Relaxed surfaces of CoFe4Al2 (R3m)

Miller indices refer to the conventional cell with roughly a = 4.1 Å, c = 34.8 Å. A slab's termination, or an adsorbate's site, needn't be the most stable one. Unless it was free, the lattice is the bulk crystal's, which may come from another functional.

A (0 1 -1 14) slab (20 Al, 10 Co and 40 Fe atoms, net moment 113.7 μB), relaxed in r2SCAN with the first 14 atoms held:
70
Lattice="4.0572 0 0 0 20.1489 0 0 0 22.4064" pbc="T T F"
Fe 2.029 0.234 11.247
Fe 2.029 3.067 11.183
Co 2.029 5.952 11.192
Al 0 7.378 11.174
Co 2.029 8.85 11.22
Al 0 10.242 11.154
Fe 2.029 11.743 11.24
Fe 0 13.16 11.209
Fe 2.029 14.577 11.178
Al 0 16.063 11.244
Fe 2.029 17.488 11.223
Fe 0 18.915 11.207
Al 0 1.676 11.251
Fe 0 4.555 11.252
Fe 2.029 8.837 6.991
Al 0 13.046 7.05
Fe 2.029 0.123 7.077
Al 0 1.654 7.084
Fe 2.029 3.162 7.084
Fe 2.029 5.926 7.128
Al 0 7.436 7.083
Al 0 15.978 7.065
Fe 2.029 17.522 7.097
Co 2.029 11.647 7.161
Fe 0 4.527 7.281
Fe 0 10.274 7.292
Co 2.029 14.551 7.283
Fe 0 18.903 7.304
Fe 2.029 1.652 9.146
Fe 0 5.971 9.137
Co 0 8.8 9.146
Fe 0 0.236 9.185
Fe 0 3.095 9.199
Al 2.029 4.561 9.229
Fe 2.029 7.424 9.169
Al 2.029 10.218 9.157
Co 0 11.686 9.204
Al 2.029 13.057 9.163
Fe 0 14.582 9.164
Fe 2.029 16.041 9.184
Fe 0 17.442 9.174
Al 2.029 18.922 9.218
Fe 0 0.236 13.219
Co 0 3.124 13.22
Al 2.029 4.551 13.239
Co 0 5.99 13.223
Al 2.029 7.403 13.172
Fe 0 11.685 13.229
Fe 2.029 1.712 13.299
Fe 0 8.913 13.269
Fe 2.029 10.293 13.266
Al 2.029 13.181 13.253
Fe 0 14.616 13.251
Fe 2.029 16.037 13.277
Fe 0 17.491 13.312
Al 2.029 18.971 13.27
Fe 0 7.425 15.108
Fe 0 13.162 15.142
Co 2.029 3.134 15.244
Fe 0 19.031 15.151
Co 2.029 0.26 15.255
Al 0 1.713 15.267
Al 0 4.553 15.269
Fe 2.029 8.776 15.309
Fe 2.029 17.474 15.309
Fe 2.029 6.116 15.409
Al 0 10.304 15.402
Fe 2.029 11.788 15.351
Fe 2.029 14.527 15.381
Al 0 16.008 15.385

A (11-20) slab (24 Al, 12 Co and 48 Fe atoms, net moment 136.4 μB), relaxed in r2SCAN:
84
Lattice="7.0273 0 0 2.3424 11.7097 0 0 0 24.283" pbc="T T F"
Al 2.334 4.233 6.937
Al 7.039 7.564 6.944
Fe 6.974 5.004 6.964
Fe 2.417 6.778 6.993
Fe 4.595 8.285 6.97
Al 4.735 0.754 7.064
Fe 2.412 1.716 7.106
Fe 4.7 3.308 7.083
Co 6.982 10.011 7.135
Al 4.651 10.83 7.115
Co 0.029 0.031 7.151
Fe 7.045 2.504 7.21
Fe 4.68 5.823 7.171
Fe 2.302 9.268 7.222
Fe 1.173 5.857 9.039
Fe 5.868 6.737 9.046
Co 3.494 0.007 9.115
Fe 5.874 1.718 9.12
Fe 3.542 2.493 9.13
Fe 1.223 3.334 9.074
Al 5.888 4.237 9.115
Fe 3.507 4.999 9.061
Al 3.509 7.542 9.109
Fe 8.169 8.328 9.078
Fe 5.822 9.23 9.086
Co 3.491 10 9.134
Al 8.173 10.845 9.129
Al 1.173 0.779 9.157
Co 7.019 0.005 11.144
Al 4.694 0.768 11.127
Fe 7.07 2.521 11.121
Fe 4.727 3.313 11.141
Al 2.384 4.221 11.12
Fe 7.066 5.05 11.125
Fe 4.692 5.854 11.103
Fe 2.309 6.727 11.125
Al 6.982 7.574 11.105
Fe 4.645 8.323 11.137
Fe 2.312 9.24 11.138
Co 6.995 10.003 11.119
Al 4.669 10.819 11.147
Fe 2.373 1.707 11.154
Co 3.505 0.005 13.139
Fe 5.887 1.707 13.129
Fe 1.214 3.313 13.142
Fe 8.158 8.323 13.146
Fe 5.826 9.24 13.145
Al 8.183 10.819 13.136
Al 1.18 0.768 13.156
Fe 3.557 2.521 13.162
Al 5.897 4.221 13.163
Fe 3.552 5.05 13.158
Fe 1.178 5.854 13.18
Fe 5.823 6.727 13.158
Al 3.469 7.574 13.178
Co 3.481 10.003 13.164
Al 4.687 0.779 15.126
Co 7.004 10 15.149
Co 7.008 0.007 15.168
Fe 2.36 1.718 15.163
Fe 7.056 2.493 15.153
Fe 4.736 3.334 15.209
Al 2.374 4.237 15.168
Fe 7.021 4.999 15.222
Fe 4.686 5.857 15.244
Fe 2.355 6.737 15.237
Al 7.023 7.542 15.174
Fe 4.656 8.328 15.205
Fe 2.308 9.23 15.197
Al 4.659 10.845 15.154
Co 3.542 0.031 17.132
Fe 3.531 2.504 17.073
Fe 1.166 5.823 17.112
Fe 5.815 9.268 17.061
Co 3.469 10.011 17.148
Al 1.221 0.754 17.219
Fe 5.926 1.716 17.177
Fe 1.187 3.308 17.2
Al 8.164 10.83 17.168
Al 5.848 4.233 17.346
Fe 3.46 5.004 17.319
Fe 5.93 6.778 17.29
Al 3.526 7.564 17.339
Fe 8.109 8.285 17.313

A (0001) slab (8 Al, 4 Co and 16 Fe atoms, net moment 45.4 μB), relaxed in r2SCAN with the first 10 atoms held:
28
Lattice="4.0572 0 0 0 7.0273 0 0 0 25.8497" pbc="T T F"
Al 0 2.342 11.283
Al 2.029 5.856 11.283
Fe 0 0 12.093
Fe 2.029 3.514 12.093
Fe 2.029 1.171 12.91
Fe 0 4.685 12.91
Fe 0 2.342 13.795
Fe 2.029 5.856 13.795
Al 0 0 14.637
Al 2.029 3.514 14.637
Co 0 0.134 7.501
Al 2.029 1.586 7.556
Al 0 4.634 7.941
Fe 2.029 6.096 8.641
Fe 0 2.248 8.766
Fe 2.029 3.603 9.452
Fe 0 6.97 9.765
Fe 2.029 1.212 10.255
Fe 0 4.643 10.426
Fe 2.029 1.148 15.392
Fe 0 4.713 15.395
Fe 0 2.382 16.186
Fe 2.029 5.823 16.379
Co 0 0.073 17.061
Co 2.029 3.407 17.186
Al 0 4.795 17.873
Al 2.029 0.957 17.965
Co 0 2.328 18.479

A (0 1 -1 11) slab (20 Al, 10 Co and 40 Fe atoms, net moment 112.2 μB), relaxed in r2SCAN with the first 26 atoms held:
70
Lattice="4.0572 0 0 2.0286 17.4097 0 0 0 25.7253" pbc="T T F"
Al 4.057 8.39 10.695
Co 2.029 7.015 10.924
Al 4.057 5.548 11.051
Co 2.029 4.134 11.236
Fe 4.057 2.754 11.46
Fe 2.029 1.267 11.565
Al 2.029 17.304 11.797
Fe 4.057 15.872 11.962
Fe 2.029 14.41 12.094
Fe 4.057 12.994 12.278
Al 2.029 11.582 12.466
Fe 4.057 10.097 12.574
Fe 2.029 8.694 12.771
Fe 4.057 7.29 12.968
Al 2.029 5.79 13.058
Co 4.057 4.415 13.287
Al 2.029 2.948 13.414
Co 4.057 1.534 13.6
Fe 2.029 0.154 13.823
Fe 2.029 16.077 13.929
Al 4.057 14.704 14.16
Fe 2.029 13.272 14.325
Fe 4.057 11.809 14.457
Fe 2.029 10.393 14.641
Al 4.057 8.982 14.829
Fe 2.029 7.497 14.937
Fe 2.029 3.599 7.136
Al 4.057 5.186 7.198
Fe 2.029 0.876 7.508
Fe 4.057 2.274 7.546
Al 2.029 16.794 7.659
Fe 4.057 15.273 7.834
Fe 4.057 12.544 8.167
Fe 2.029 13.938 8.216
Al 2.029 10.988 8.314
Al 2.029 8.05 8.598
Co 4.057 9.593 8.652
Co 4.057 6.765 8.939
Fe 2.029 5.356 9.03
Fe 4.057 3.895 9.255
Al 2.029 2.526 9.442
Fe 4.057 1.062 9.604
Fe 4.057 17.026 9.714
Fe 2.029 15.629 9.908
Al 4.057 14.175 10.114
Fe 2.029 12.695 10.236
Fe 4.057 11.297 10.401
Fe 2.029 9.869 10.564
Fe 4.057 6.115 15.165
Fe 2.029 4.726 15.309
Al 4.057 3.213 15.392
Co 2.029 1.808 15.61
Al 4.057 0.384 15.799
Co 4.057 16.379 15.944
Fe 2.029 14.985 16.164
Fe 4.057 13.503 16.282
Al 2.029 12.083 16.477
Fe 2.029 9.13 16.698
Fe 4.057 10.529 16.963
Fe 4.057 7.831 17.103
Al 2.029 6.375 17.244
Fe 2.029 3.462 17.305
Fe 4.057 4.84 17.347
Al 2.029 0.629 17.819
Fe 4.057 2.193 17.764
Co 2.029 16.634 17.944
Al 4.057 15.233 18.143
Co 2.029 13.782 18.255
Fe 4.057 12.482 18.383
Fe 2.029 10.706 18.527

A (11-23) slab (24 Al, 12 Co and 48 Fe atoms, net moment 137.1 μB), relaxed in r2SCAN with the first 32 atoms held:
84
Lattice="7.0273 0 0 -1.1712 11.8841 0 0 0 25.9946" pbc="T T F"
Fe 4.685 2.562 10.773
Al 2.342 3.467 10.929
Fe 0 4.265 11.068
Fe 4.685 5.07 11.207
Fe 2.342 5.943 11.358
Al 0 6.771 11.502
Fe 4.685 7.513 11.63
Fe 2.342 8.421 11.788
Co 0 9.172 11.918
Al 4.685 9.974 12.057
Co 2.342 10.854 12.209
Al 0 11.598 12.338
Fe 5.856 0.643 12.499
Fe 3.514 1.429 12.635
Fe 1.171 2.216 12.771
Al 5.856 3.12 12.928
Fe 3.514 3.919 13.066
Fe 1.171 4.724 13.206
Fe 5.856 5.596 13.357
Al 3.514 6.425 13.501
Fe 1.171 7.166 13.629
Fe 5.856 8.075 13.786
Co 3.514 8.826 13.917
Al 1.171 9.628 14.055
Co 5.856 10.507 14.208
Al 3.514 11.252 14.337
Fe 2.342 0.297 14.498
Fe 0 1.083 14.634
Fe 4.685 1.869 14.77
Al 2.342 2.774 14.927
Fe 0 3.573 15.065
Fe 4.685 4.377 15.205
Fe 0.418 4.874 7.179
Fe 4.874 5.776 7.308
Fe 2.466 6.48 7.396
Al 0.091 7.425 7.416
Fe 4.692 8.148 7.544
Fe 2.355 9.011 7.931
Co 0.02 9.824 7.965
Al 4.706 10.612 8.076
Co 2.414 11.469 8.25
Al 1.292 0.391 8.296
Fe 5.98 1.263 8.518
Fe 3.564 2.01 8.737
Fe 1.202 2.952 8.692
Al 5.802 3.757 8.829
Fe 3.379 4.541 8.848
Fe 1.172 5.456 9.308
Fe 5.893 6.248 9.347
Al 3.558 7.06 9.527
Fe 1.196 7.868 9.642
Fe 5.873 8.734 9.768
Co 3.53 9.485 9.934
Al 1.175 10.321 10.08
Co 5.863 11.204 10.188
Al 4.689 0.047 10.365
Fe 2.35 0.982 10.509
Fe 0.015 1.785 10.646
Fe 2.36 5.248 15.372
Al 0.003 6.075 15.487
Fe 4.658 6.827 15.648
Fe 2.313 7.711 15.794
Co -0.022 8.486 15.893
Al 4.649 9.32 16.039
Co 2.309 10.164 16.194
Al -0.025 10.919 16.296
Fe 4.65 11.876 16.498
Fe 3.467 0.73 16.569
Fe 1.152 1.511 16.707
Al 5.927 2.474 17.022
Fe 1.205 4.023 17.112
Fe 3.575 3.206 17.182
Fe 5.922 4.97 17.416
Al 3.498 5.684 17.608
Fe 5.797 7.436 17.643
Fe 1.064 6.419 17.741
Co 3.467 8.117 17.852
Al 1.138 8.955 18.018
Co 5.862 9.855 18.16
Al 3.523 10.531 18.342
Fe 0.005 0.374 18.457
Fe 1.188 11.54 18.489
Fe 4.459 1.166 18.665
Al 2.107 2.131 18.842

A (01-18) slab (16 Al, 8 Co and 32 Fe atoms, net moment 90 μB), relaxed in r2SCAN with the first 20 atoms held:
56
Lattice="4.0572 0 0 0 14.9969 0 0 0 24.6981" pbc="T T F"
Fe 2.029 0.908 10.572
Co 2.029 8.418 10.582
Al 0 6.989 10.938
Fe 0 14.535 10.976
Co 2.029 5.622 11.344
Al 2.029 13.171 11.384
Fe 0 11.722 11.725
Fe 0 4.295 11.782
Fe 2.029 2.843 12.121
Fe 2.029 10.367 12.141
Al 0 1.524 12.565
Fe 0 9.012 12.557
Al 2.029 7.544 12.883
Fe 2.029 0.136 12.954
Co 0 6.223 13.325
Fe 0 13.709 13.316
Al 2.029 4.794 13.682
Fe 2.029 12.34 13.72
Co 0 3.427 14.088
Al 0 10.975 14.128
Al 0 6.044 7.186
Fe 0 13.268 7.27
Fe 2.029 4.454 7.385
Al 2.029 11.743 7.395
Fe 0 3.216 7.999
Co 0 10.537 7.973
Al 2.029 9.05 8.127
Fe 2.029 1.841 8.177
Al 0 0.424 8.62
Co 0 7.87 8.674
Fe 2.029 13.913 8.794
Fe 2.029 6.482 8.971
Fe 0 5.088 9.425
Fe 0 12.526 9.48
Al 2.029 3.762 9.83
Fe 2.029 11.151 9.828
Fe 0 2.35 10.224
Al 0 9.725 10.21
Fe 2.029 2.073 14.487
Fe 2.029 9.504 14.454
Fe 0 0.663 14.861
Fe 0 8.2 14.869
Fe 2.029 6.836 15.282
Al 2.029 14.282 15.258
Al 0 5.337 15.668
Fe 2.029 11.404 15.939
Co 2.029 3.961 16.023
Fe 0 12.834 15.997
Al 0 2.647 16.461
Fe 0 10.191 16.539
Co 2.029 1.245 16.733
Al 2.029 8.816 16.923
Fe 0 0.012 17.106
Fe 0 7.397 17.143
Fe 2.029 5.98 17.402
Fe 2.029 13.256 17.498
